Relaxed structures from a DFT study of In on Al's site near the interface of amorphous Al2O3 on amorphous InGaZnO4

They can include metastable forms and reference structures, such as a clean host or a free molecule. Learned potentials proposed many of the starting structures, and made any amorphous part.

A periodic cell (Al51Ga20In21O158Zn20), relaxed in r2SCAN:
270
Lattice="11 0 0 0 11 0 0 0 25.6374" pbc="T T T"
O 7.578 9.473 0.22
O 0.28 9.902 0.231
Ga 8.3 3.75 0.318
In 2.572 3.945 0.495
Zn 6.942 0.245 0.672
Zn 3.55 0.534 0.68
O 5.714 7.182 0.671
Ga 5.693 5.294 1.084
O 8.968 5.326 1.102
In 3.581 7.508 1.079
O 1.391 7.707 1.126
In 9.414 9.077 1.055
O 5.842 3.217 1.177
In 10.95 6.134 1.169
O 3.838 5.382 1.314
O 3.074 2.196 1.638
O 9.083 2.659 1.612
Zn 10.989 2.879 1.64
O 3.347 9.799 1.587
O 0.402 0.954 1.737
Zn 1.468 9.63 1.836
O 0.93 4.462 2.179
O 5.824 0.274 2.341
O 9.648 7.533 2.541
O 8.803 10.581 2.473
Ga 5.809 2.103 2.575
O 6.396 5.543 2.873
Zn 8.45 5.805 2.964
Ga 10.376 0.287 3.096
O 4.298 7.689 3.092
Ga 2.845 2.015 3.436
Zn 8.857 2.868 3.515
O 0.411 9.716 3.499
In 4.282 9.868 3.482
O 1.062 6.713 3.704
O 7.17 2.067 3.825
O 4.599 2.668 3.888
Zn 4.997 4.678 3.986
Ga 1.346 4.869 3.968
Ga 10.739 7.971 3.979
O 2.907 0.344 4.14
In 7.388 10.903 4.139
O 9.351 4.543 4.266
Zn 2.88 7.115 4.285
In 6.034 7.309 4.301
O 1.637 3.001 4.363
O 10.113 1.458 4.49
O 6.036 9.372 4.452
O 3.212 5.181 4.562
O 7.928 6.89 5.019
Zn 1.612 10.179 5.04
O 2.972 8.828 5.142
Ga 5.708 2.402 5.507
O 6.176 4.207 5.539
O 8.775 10.058 5.499
Zn 0.113 2.96 5.654
O 10.658 8.116 5.779
O 6.561 0.861 5.935
O 0.849 4.906 5.892
In 8.275 4.981 5.975
O 5.059 6.818 6.136
In 2.787 4.035 6.374
In 9.777 0.549 6.499
O 4.128 2.312 6.582
In 8.671 8.235 6.618
Zn 0.29 6.527 6.747
O 0.836 10.739 6.735
O 9.701 2.643 7.015
In 3.879 8.286 6.956
Zn 2.723 0.92 7.112
O 1.478 2.52 7.171
O 4.137 10.39 7.337
Zn 5.641 5.393 7.39
O 9.407 6.29 7.394
O 1.749 7.67 7.619
In 6.337 10.816 7.682
O 7.417 4.444 7.812
O 7.035 8.811 7.828
Ga 0.81 9.278 7.899
O 3.985 4.502 8.019
O 8.414 0.426 8.135
In 8.074 2.566 8.516
Ga 4.401 2.711 8.538
O 6.064 1.872 8.635
O 10.11 9.033 8.61
In 0.237 3.061 8.789
Zn 8.545 5.518 9.039
O 3.312 1.174 9.121
O 4.188 8.317 9.066
Ga 3.863 10.21 9.249
O 5.911 6.107 9.284
O 1.941 9.755 9.36
O 10.919 1.119 9.501
O 9.442 3.813 9.648
Zn 2.252 7.585 9.594
In 6.3 8.137 9.686
O 5.679 10.396 9.854
O 1.691 3.895 10
In 9.321 10.943 9.977
Zn 1.609 0.519 10.085
Ga 9.982 7.908 10.147
O 8.315 7.059 10.234
O 4.551 3.403 10.367
Ga 4.694 5.273 10.36
O 0.476 6.907 10.357
Zn 6.088 1.304 10.558
O 8.049 1.539 10.582
O 3.201 6.398 10.79
Ga 2.883 2.975 11.152
O 9.65 9.389 11.271
In 1.232 5.324 11.603
O 2.175 1.375 11.671
In 9.209 2.846 11.725
O 3.458 9.342 11.821
O 5.436 5.894 12.042
Zn 7.562 6.296 11.991
Ga 4.237 7.478 12.023
O 5.934 8.433 11.991
O 5.258 1.224 12.268
O 10.979 3.656 12.273
O 8.149 4.542 12.399
Zn 5.101 10.306 12.36
O 2.865 4.176 12.512
O 10.137 1.023 12.754
Ga 0.956 1.273 13.027
Ga 9.776 9.045 13.091
O 8.36 7.758 13.229
O 0.535 8.401 13.183
Ga 2.313 9.156 13.27
Zn 4.365 4.823 13.412
O 3.207 7.335 13.537
O 0.717 5.573 13.648
Ga 5.984 2.044 13.707
O 7.836 2.194 13.767
Ga 6.76 8.42 13.822
O 1.607 10.784 13.899
O 5.928 3.859 14.082
Al 0.116 3.989 14.061
Al 7.829 4.076 14.067
O 6.312 10.178 14.064
O 1.012 2.493 14.354
O 9.511 9.932 14.66
In 9.356 1.065 14.793
In 0.696 7.163 14.832
O 9.498 3.794 14.857
O 7.525 5.592 15.036
O 3.101 9.191 15.108
O 5.695 7.575 15.18
O 4.156 5.64 15.308
Al 3.752 7.497 15.322
O 5.393 1.432 15.386
Al 1.973 10.439 15.63
Al 5.866 5.565 15.743
Al 6.253 10.903 15.672
O 3.13 3.341 15.84
O 10.095 7.297 16.03
Al 1.44 2.501 16.096
O 0.749 4.268 16.123
O 2.2 6.784 16.112
O 7.888 0.278 16.25
Al 2.559 4.981 16.154
Al 8.497 6.543 16.243
O 2.275 0.978 16.328
O 8 8.347 16.296
Al 9.707 9.055 16.255
O 0.494 9.649 16.329
Al 4.642 2.701 16.432
O 10.566 1.864 16.485
Al 9.844 3.561 16.677
O 5.763 4.065 16.803
O 5.508 9.791 16.789
Al 6.354 8.181 16.94
O 8.919 5.081 17.228
O 8.085 2.762 17.251
O 6.737 6.364 17.311
O 4.171 7.677 17.346
Al 7.292 4.26 17.659
O 2.741 10.147 17.714
Al 7.911 1.12 17.8
O 4.322 1.889 17.944
O 2.634 5.119 17.933
Al 4.217 9.346 17.889
Al 1.006 9.585 18.04
O 1.563 2.551 18.077
Al 2.652 1.038 18.162
Al 2.746 6.869 18.195
O 10.131 9.112 18.431
O 10.341 3.49 18.506
O 1.377 7.955 18.528
Al 1.188 4.283 18.636
O 6.5 0.508 18.67
Al 10.901 1.773 18.651
O 6.698 8.468 18.719
O 0.868 0.179 18.832
O 9.335 0.805 18.779
O 0.145 5.731 18.843
Al 7.201 6.77 19.147
Al 9.478 5.036 19.174
O 8.952 6.834 19.249
Al 10.713 7.421 19.197
O 7.457 4.74 19.348
Al 5.133 1.498 19.495
Al 9.485 10.279 19.645
O 4.554 9.371 19.661
Al 6.387 9.945 19.81
O 3.337 0.889 19.911
O 3.431 6.77 19.891
O 5.937 6.381 20.342
O 1.855 4.231 20.355
O 0.451 1.893 20.455
O 5.995 2.798 20.46
O 8.007 10.133 20.512
Al 0.983 0.181 20.719
Al 4.824 7.757 20.714
Al 6.147 4.621 20.794
O 5.58 0.352 20.901
O 9.763 4.728 20.914
O 0.101 7.482 20.94
O 2.081 9.75 20.856
Al 2.941 5.487 21
Al 3.761 10.476 20.968
O 10.462 10.326 21.067
Al 1.285 2.991 21.485
O 6.196 8.766 21.463
O 4.363 4.578 21.616
Al 1.663 8.158 21.744
Al 6.602 1.662 21.834
Al 0.046 5.795 21.773
O 3.614 8.212 22.006
O 1.81 6.273 22.12
Al 7.585 9.603 22.147
O 8.274 2.339 22.255
O 7.195 4.852 22.302
Al 8.89 4.199 22.381
O 0.999 0.45 22.537
O 2.68 2.459 22.514
O 0.387 3.954 22.631
O 3.865 10.927 22.772
Al 4.133 3.384 22.914
Al 10.609 10.223 22.867
O 6.987 0.095 23.017
O 9.059 9.072 22.996
O 5.608 2.415 23.128
O 9.787 5.948 23.065
Al 2.465 0.852 23.314
O 0.759 8.828 23.262
O 5.028 6.414 23.628
Al 4.149 7.885 23.632
Al 6.587 5.746 23.716
Al 9.282 7.457 23.765
Al 5.349 10.814 23.75
Al 8.711 1.726 23.879
O 9.999 0.525 24.185
O 9.306 3.548 24.218
O 7.584 7.155 24.198
Al 0.095 3.929 24.334
O 5.362 9.107 24.251
O 4.056 3.479 24.685
O 2.832 8.035 24.763
O 2.146 0.529 24.973
Al 5.711 2.646 25.021
Al 1.048 8.379 25.005
O 6.697 4.598 25.106
O 5.194 0.808 25.228
O 7.502 1.945 25.183
O 0.993 5.145 25.21
O 10.267 7.652 25.232
Al 6.562 8.211 25.207
O 0.579 2.57 25.345
Al 0.439 0.735 25.503

A periodic cell (Al51Ga20In21O158Zn20, charge +1, net moment 1 μB), relaxed in r2SCAN:
270
Lattice="11 0 0 0 11 0 0 0 25.6374" pbc="T T T"
O 7.575 9.495 0.22
O 0.278 9.927 0.237
Ga 8.303 3.772 0.317
In 2.577 3.968 0.496
Zn 6.961 0.269 0.694
Zn 3.55 0.559 0.687
O 5.71 7.199 0.662
In 9.412 9.103 1.047
Ga 5.694 5.313 1.078
O 8.976 5.346 1.099
In 3.583 7.53 1.076
O 1.396 7.734 1.136
O 5.845 3.243 1.176
In 10.954 6.16 1.176
O 3.841 5.401 1.328
O 3.075 2.222 1.646
O 9.087 2.68 1.611
Zn 10.991 2.908 1.64
O 3.338 9.832 1.599
O 0.406 0.983 1.742
Zn 1.46 9.658 1.842
O 0.931 4.486 2.188
O 5.819 0.303 2.359
O 8.776 10.628 2.448
O 9.629 7.567 2.538
Ga 5.787 2.137 2.575
O 6.393 5.572 2.868
Zn 8.444 5.836 2.949
Ga 10.349 0.327 3.077
O 4.295 7.718 3.086
Ga 2.828 2.053 3.442
Zn 8.841 2.908 3.504
O 0.38 9.752 3.492
In 4.265 9.903 3.49
O 1.025 6.739 3.707
O 7.151 2.119 3.824
O 4.581 2.714 3.887
Zn 4.965 4.725 3.959
Ga 1.324 4.897 3.977
Ga 10.713 8.009 3.977
In 7.356 10.943 4.119
O 2.906 0.393 4.17
Zn 2.85 7.148 4.244
O 9.347 4.576 4.264
In 6.027 7.343 4.282
O 1.628 3.033 4.388
O 10.1 1.498 4.479
O 6.009 9.409 4.484
O 3.189 5.223 4.571
O 7.92 6.925 5.002
Zn 1.586 10.223 5.015
O 2.936 8.861 5.104
Ga 5.691 2.455 5.494
O 6.143 4.264 5.532
O 8.748 10.085 5.462
Zn 0.104 3.002 5.668
O 10.638 8.163 5.782
O 6.56 0.926 5.933
O 0.832 4.943 5.903
In 8.254 5.018 5.956
O 5.055 6.849 6.12
In 9.754 0.579 6.449
In 2.775 4.093 6.389
O 4.113 2.373 6.587
In 8.643 8.266 6.587
Zn 0.261 6.563 6.738
O 0.82 10.795 6.714
In 3.86 8.316 6.901
O 9.703 2.665 7.029
Zn 2.702 0.969 7.066
O 1.474 2.587 7.214
O 4.124 10.422 7.281
Zn 5.623 5.408 7.351
O 9.377 6.322 7.393
O 1.735 7.715 7.576
In 6.317 10.831 7.638
O 7.399 4.445 7.785
O 7.03 8.839 7.814
Ga 0.794 9.316 7.852
O 8.398 0.445 8.087
O 3.97 4.541 8.069
In 8.034 2.563 8.474
Ga 4.366 2.725 8.55
O 6.028 1.89 8.65
O 10.096 9.081 8.592
In 0.181 3.074 8.8
Zn 8.485 5.538 9.018
O 4.169 8.34 9.016
O 3.287 1.186 9.088
Ga 3.843 10.243 9.177
O 5.927 6.127 9.258
O 1.93 9.791 9.324
O 10.905 1.142 9.537
Zn 2.268 7.673 9.544
O 9.367 3.811 9.671
In 6.273 8.165 9.657
O 5.648 10.387 9.809
In 9.324 10.909 9.9
Zn 1.61 0.556 10.073
O 1.571 3.903 10.117
Ga 9.972 7.923 10.105
O 8.309 7.08 10.222
Ga 4.681 5.283 10.287
O 0.495 6.963 10.275
O 4.473 3.424 10.394
Zn 6.049 1.244 10.539
O 8.006 1.453 10.547
O 3.197 6.427 10.738
Ga 2.835 3.009 11.225
O 9.687 9.395 11.256
In 1.344 5.484 11.528
O 2.231 1.352 11.685
In 9.02 2.833 11.672
O 3.414 9.295 11.853
O 5.413 5.885 11.999
Zn 7.543 6.307 11.964
Ga 4.228 7.47 12.019
O 5.907 8.437 11.984
O 5.223 1.198 12.252
O 10.896 3.207 12.368
O 8.168 4.574 12.416
Zn 5.023 10.294 12.389
O 2.786 4.234 12.584
O 10.18 1.045 12.752
Ga 1.021 1.2 13.039
Ga 9.784 8.956 13.053
O 8.33 7.743 13.209
O 0.525 8.271 13.181
O 0.262 5.43 13.3
Ga 2.271 9.078 13.302
Zn 4.39 4.818 13.4
O 3.163 7.247 13.515
Ga 5.977 2.006 13.679
O 7.837 2.163 13.675
Ga 6.739 8.427 13.797
O 1.558 10.695 13.924
O 5.932 3.817 14.03
Al 0.098 3.864 14.116
Al 7.804 4.063 14.064
O 6.292 10.181 14.059
O 1.046 2.394 14.378
O 9.524 9.941 14.568
In 0.67 6.835 14.687
In 9.353 1.073 14.795
O 9.452 3.684 14.896
O 7.523 5.576 15.034
O 3.134 9.174 15.081
O 5.715 7.582 15.188
O 4.192 5.637 15.303
Al 3.737 7.482 15.322
O 5.411 1.433 15.38
Al 1.989 10.395 15.671
Al 6.245 10.898 15.669
O 3.17 3.331 15.846
Al 5.884 5.623 15.785
O 0.834 4.344 15.855
O 10.11 7.25 15.885
O 2.174 6.755 15.996
Al 1.49 2.505 16.094
Al 2.611 4.981 16.132
Al 9.773 9.014 16.104
O 7.888 0.287 16.228
Al 8.52 6.524 16.226
O 2.288 0.963 16.327
O 8.07 8.348 16.299
Al 4.675 2.697 16.439
O 0.465 9.664 16.359
O 10.572 1.875 16.506
Al 9.712 3.475 16.727
O 5.775 4.084 16.799
O 5.517 9.774 16.79
Al 6.428 8.213 16.944
O 8.905 5.062 17.224
O 8.05 2.739 17.294
O 6.756 6.39 17.315
O 4.125 7.645 17.336
Al 7.276 4.26 17.69
O 2.736 10.112 17.677
Al 7.911 1.077 17.813
O 4.336 1.884 17.945
O 2.603 5.128 17.908
Al 4.215 9.313 17.884
O 1.571 2.588 18.04
Al 0.989 9.568 18.071
Al 2.656 1.025 18.157
Al 2.761 6.853 18.258
O 10.338 3.489 18.494
O 1.397 7.931 18.534
O 10.196 9.091 18.549
Al 10.914 1.767 18.634
O 6.498 0.485 18.671
Al 1.205 4.284 18.693
O 6.728 8.479 18.721
O 0.909 0.2 18.82
O 9.352 0.781 18.769
O 0.151 5.721 18.864
Al 9.486 5.034 19.2
Al 7.219 6.782 19.164
Al 10.731 7.419 19.238
O 8.966 6.823 19.258
O 7.465 4.742 19.365
Al 5.133 1.487 19.503
O 4.558 9.352 19.656
Al 9.492 10.273 19.678
Al 6.39 9.942 19.826
O 3.344 0.872 19.902
O 3.45 6.747 19.924
O 5.948 6.384 20.344
O 0.474 1.917 20.434
O 1.884 4.233 20.382
O 5.999 2.794 20.461
O 8.007 10.149 20.529
Al 0.995 0.2 20.72
Al 4.838 7.755 20.736
Al 6.15 4.621 20.808
O 5.58 0.345 20.905
O 9.778 4.721 20.934
O 2.072 9.753 20.853
O 0.115 7.469 20.975
Al 3.762 10.459 20.977
Al 2.958 5.487 21.054
O 10.467 10.37 21.091
Al 1.297 2.986 21.507
O 6.209 8.766 21.465
O 4.385 4.58 21.636
Al 6.608 1.659 21.84
Al 0.064 5.788 21.812
Al 1.664 8.171 21.768
O 3.62 8.245 22.008
O 1.83 6.285 22.159
Al 7.592 9.611 22.163
O 8.276 2.347 22.259
O 7.197 4.863 22.308
Al 8.885 4.204 22.393
O 1.013 0.489 22.534
O 2.701 2.466 22.52
O 0.418 3.973 22.645
O 3.871 10.934 22.778
Al 4.149 3.386 22.928
Al 10.619 10.253 22.881
O 6.991 0.105 23.024
O 9.071 9.086 23.004
O 5.617 2.411 23.137
O 9.792 5.95 23.086
Al 2.479 0.864 23.323
O 0.772 8.861 23.273
O 5.031 6.439 23.609
Al 4.153 7.911 23.637
Al 6.589 5.767 23.716
Al 9.288 7.469 23.772
Al 5.354 10.835 23.764
Al 8.714 1.738 23.885
O 10.009 0.547 24.191
O 9.313 3.558 24.217
O 7.587 7.176 24.197
Al 0.099 3.953 24.344
O 5.367 9.126 24.253
O 4.068 3.496 24.694
O 2.835 8.057 24.767
O 2.149 0.545 24.979
Al 5.719 2.656 25.029
Al 1.051 8.405 25.014
O 6.704 4.62 25.105
O 5.2 0.824 25.244
O 7.508 1.963 25.191
O 0.998 5.169 25.22
O 10.275 7.672 25.236
Al 6.565 8.231 25.208
O 0.59 2.594 25.351
Al 0.444 0.761 25.509

A periodic cell (Al51Ga20In21O158Zn20, charge +2), relaxed in r2SCAN:
270
Lattice="11 0 0 0 11 0 0 0 25.6374" pbc="T T T"
O 7.569 9.477 0.225
O 0.271 9.905 0.227
Ga 8.287 3.751 0.286
In 2.572 3.954 0.497
Zn 6.93 0.244 0.686
Zn 3.537 0.543 0.681
O 5.704 7.18 0.67
Ga 5.684 5.293 1.087
O 8.966 5.318 1.097
In 3.572 7.514 1.083
O 1.386 7.715 1.132
In 9.406 9.086 1.052
O 5.834 3.228 1.177
In 10.952 6.14 1.168
O 3.832 5.387 1.334
O 3.064 2.203 1.647
O 9.09 2.713 1.62
Zn 0.007 2.881 1.636
O 3.34 9.811 1.598
O 0.386 0.957 1.731
Zn 1.459 9.639 1.834
O 0.923 4.473 2.186
O 5.825 0.294 2.365
O 9.634 7.537 2.538
O 8.785 10.607 2.462
Ga 5.799 2.126 2.583
O 6.389 5.548 2.883
Zn 8.439 5.817 2.953
Ga 10.362 0.294 3.093
O 4.294 7.696 3.098
Ga 2.837 2.029 3.445
Zn 8.856 2.875 3.525
O 0.396 9.724 3.498
In 4.272 9.883 3.49
O 1.045 6.721 3.717
O 7.155 2.11 3.842
O 4.59 2.699 3.897
Zn 4.97 4.704 3.978
Ga 1.331 4.878 3.978
Ga 10.721 7.981 3.978
In 7.367 10.92 4.13
O 2.909 0.367 4.169
O 9.35 4.562 4.25
Zn 2.863 7.13 4.273
In 6.03 7.324 4.303
O 1.631 3.016 4.375
O 10.107 1.476 4.484
O 6.02 9.384 4.47
O 3.197 5.202 4.584
O 7.922 6.9 5.025
Zn 1.599 10.193 5.032
O 2.956 8.838 5.136
Ga 5.695 2.419 5.505
O 8.763 10.072 5.479
O 6.151 4.24 5.57
Zn 0.124 2.96 5.666
O 10.642 8.129 5.784
O 6.541 0.877 5.93
O 0.838 4.918 5.91
In 8.304 4.998 5.967
O 5.053 6.826 6.144
In 2.78 4.07 6.401
In 9.761 0.565 6.478
O 4.12 2.347 6.599
In 8.654 8.256 6.606
Zn 0.284 6.546 6.746
O 0.825 10.764 6.728
In 3.864 8.293 6.948
O 9.696 2.664 7.014
Zn 2.713 0.931 7.1
O 1.482 2.546 7.194
O 4.124 10.391 7.338
Zn 5.655 5.383 7.35
O 9.4 6.301 7.4
O 1.736 7.691 7.613
In 6.321 10.819 7.665
O 7.422 4.455 7.798
O 7.024 8.819 7.82
Ga 0.795 9.298 7.884
O 8.401 0.436 8.113
O 3.996 4.526 8.068
In 8.065 2.561 8.514
Ga 4.387 2.698 8.55
O 6.055 1.877 8.641
O 10.093 9.056 8.602
In 0.212 3.078 8.788
Zn 8.537 5.524 9.034
O 3.297 1.169 9.117
O 4.167 8.313 9.071
O 5.904 6.112 9.24
Ga 3.846 10.216 9.25
O 1.921 9.763 9.358
O 10.901 1.145 9.521
Zn 2.231 7.62 9.588
O 9.412 3.821 9.657
In 6.294 8.151 9.675
O 5.669 10.383 9.841
In 9.315 10.934 9.943
O 1.645 3.916 10.034
Zn 1.594 0.534 10.077
Ga 9.961 7.925 10.133
Ga 4.629 5.268 10.248
O 8.299 7.063 10.223
O 0.46 6.93 10.333
O 4.512 3.4 10.376
Zn 6.086 1.278 10.548
O 8.042 1.522 10.573
O 3.167 6.395 10.764
Ga 2.853 2.994 11.161
O 9.631 9.396 11.264
In 1.199 5.375 11.598
O 2.159 1.393 11.668
In 9.181 2.816 11.736
O 3.463 9.334 11.801
O 5.411 5.856 11.968
Zn 7.552 6.31 11.978
Ga 4.232 7.469 11.993
O 5.939 8.393 11.984
O 5.253 1.2 12.252
O 10.914 3.723 12.3
O 8.162 4.564 12.399
Zn 5.105 10.283 12.361
O 2.845 4.213 12.528
O 10.15 1.047 12.755
Ga 0.969 1.245 13.041
Ga 9.776 9.037 13.078
O 8.363 7.748 13.225
O 0.541 8.406 13.164
Ga 2.32 9.153 13.254
Zn 4.393 4.832 13.377
O 3.216 7.321 13.512
O 0.673 5.613 13.626
Ga 5.992 2.027 13.674
O 7.847 2.2 13.735
Ga 6.775 8.417 13.835
O 1.62 10.773 13.902
O 5.934 3.848 14.012
Al 0.116 4.027 14.116
Al 7.824 4.086 14.068
O 6.313 10.173 14.054
O 1.036 2.521 14.313
O 9.513 9.928 14.646
In 9.347 1.056 14.786
In 0.697 7.195 14.836
O 9.48 3.808 14.863
O 7.507 5.596 15.033
O 3.112 9.183 15.083
O 5.696 7.579 15.184
O 4.165 5.639 15.281
Al 3.759 7.497 15.302
O 5.405 1.444 15.362
Al 1.993 10.429 15.637
Al 6.249 10.908 15.662
O 3.136 3.345 15.824
Al 5.862 5.613 15.771
O 0.759 4.287 16.049
O 10.098 7.295 16.039
Al 1.446 2.51 16.072
Al 2.567 4.986 16.133
O 2.21 6.788 16.092
O 7.886 0.282 16.239
Al 8.497 6.542 16.233
Al 9.707 9.058 16.248
O 2.272 0.985 16.308
O 7.999 8.35 16.275
O 0.499 9.637 16.314
O 10.568 1.878 16.443
Al 4.647 2.706 16.413
Al 9.806 3.547 16.678
O 5.768 4.076 16.776
O 5.507 9.8 16.785
Al 6.362 8.199 16.944
O 8.081 2.765 17.247
O 8.912 5.086 17.23
O 6.736 6.378 17.317
O 4.174 7.678 17.34
Al 7.284 4.264 17.658
O 2.737 10.143 17.677
Al 7.91 1.119 17.794
O 4.326 1.894 17.924
O 2.617 5.125 17.915
Al 4.216 9.349 17.883
Al 1.003 9.587 18.028
Al 2.654 1.046 18.141
O 1.557 2.56 18.055
Al 2.749 6.873 18.183
O 10.127 9.114 18.419
O 10.342 3.493 18.489
O 1.371 7.952 18.519
Al 1.196 4.277 18.644
O 6.501 0.515 18.666
Al 10.908 1.775 18.655
O 6.711 8.481 18.718
O 0.877 0.183 18.82
O 9.343 0.806 18.762
O 0.144 5.724 18.871
Al 7.199 6.78 19.15
Al 9.463 5.028 19.183
Al 10.705 7.426 19.173
O 7.454 4.745 19.346
O 8.955 6.834 19.258
Al 5.13 1.509 19.48
Al 9.481 10.283 19.638
O 4.553 9.377 19.654
Al 6.388 9.957 19.809
O 3.336 0.899 19.889
O 3.433 6.77 19.877
O 5.933 6.389 20.34
O 0.454 1.895 20.448
O 1.865 4.224 20.35
O 5.981 2.809 20.455
O 8.007 10.15 20.514
Al 0.99 0.179 20.71
Al 4.822 7.767 20.711
Al 6.137 4.628 20.794
O 5.573 0.362 20.894
O 9.752 4.71 20.919
O 0.107 7.473 20.929
O 2.096 9.755 20.85
Al 2.948 5.487 20.984
O 10.475 10.303 21.05
Al 3.773 10.501 20.957
Al 1.293 2.985 21.488
O 6.191 8.778 21.459
O 4.357 4.589 21.625
Al 6.588 1.668 21.828
Al 0.032 5.764 21.787
Al 1.678 8.181 21.751
O 3.609 8.19 22.01
O 1.793 6.287 22.081
Al 7.583 9.611 22.148
O 8.259 2.339 22.246
O 7.18 4.857 22.3
Al 8.86 4.184 22.379
O 0.996 0.451 22.526
O 2.684 2.452 22.511
O 0.416 3.977 22.627
O 3.867 10.924 22.768
Al 4.129 3.386 22.919
Al 10.605 10.225 22.86
O 6.987 0.104 23.02
O 9.059 9.073 22.988
O 5.603 2.416 23.131
O 9.776 5.954 23.06
Al 2.463 0.846 23.311
O 0.757 8.829 23.254
O 5.019 6.415 23.643
Al 4.147 7.892 23.64
Al 6.582 5.751 23.718
Al 9.274 7.461 23.766
Al 5.347 10.82 23.756
Al 8.691 1.707 23.867
O 9.992 0.522 24.173
O 9.303 3.547 24.197
O 7.578 7.159 24.201
Al 0.093 3.929 24.328
O 5.359 9.111 24.253
O 4.051 3.484 24.689
O 2.824 8.037 24.764
O 2.139 0.527 24.97
Al 5.702 2.646 25.024
Al 1.041 8.384 25.005
O 6.694 4.603 25.104
O 5.193 0.81 25.237
O 7.504 1.955 25.192
O 0.989 5.145 25.21
O 10.262 7.652 25.232
Al 6.557 8.215 25.211
O 0.569 2.569 25.339
Al 0.429 0.736 25.494
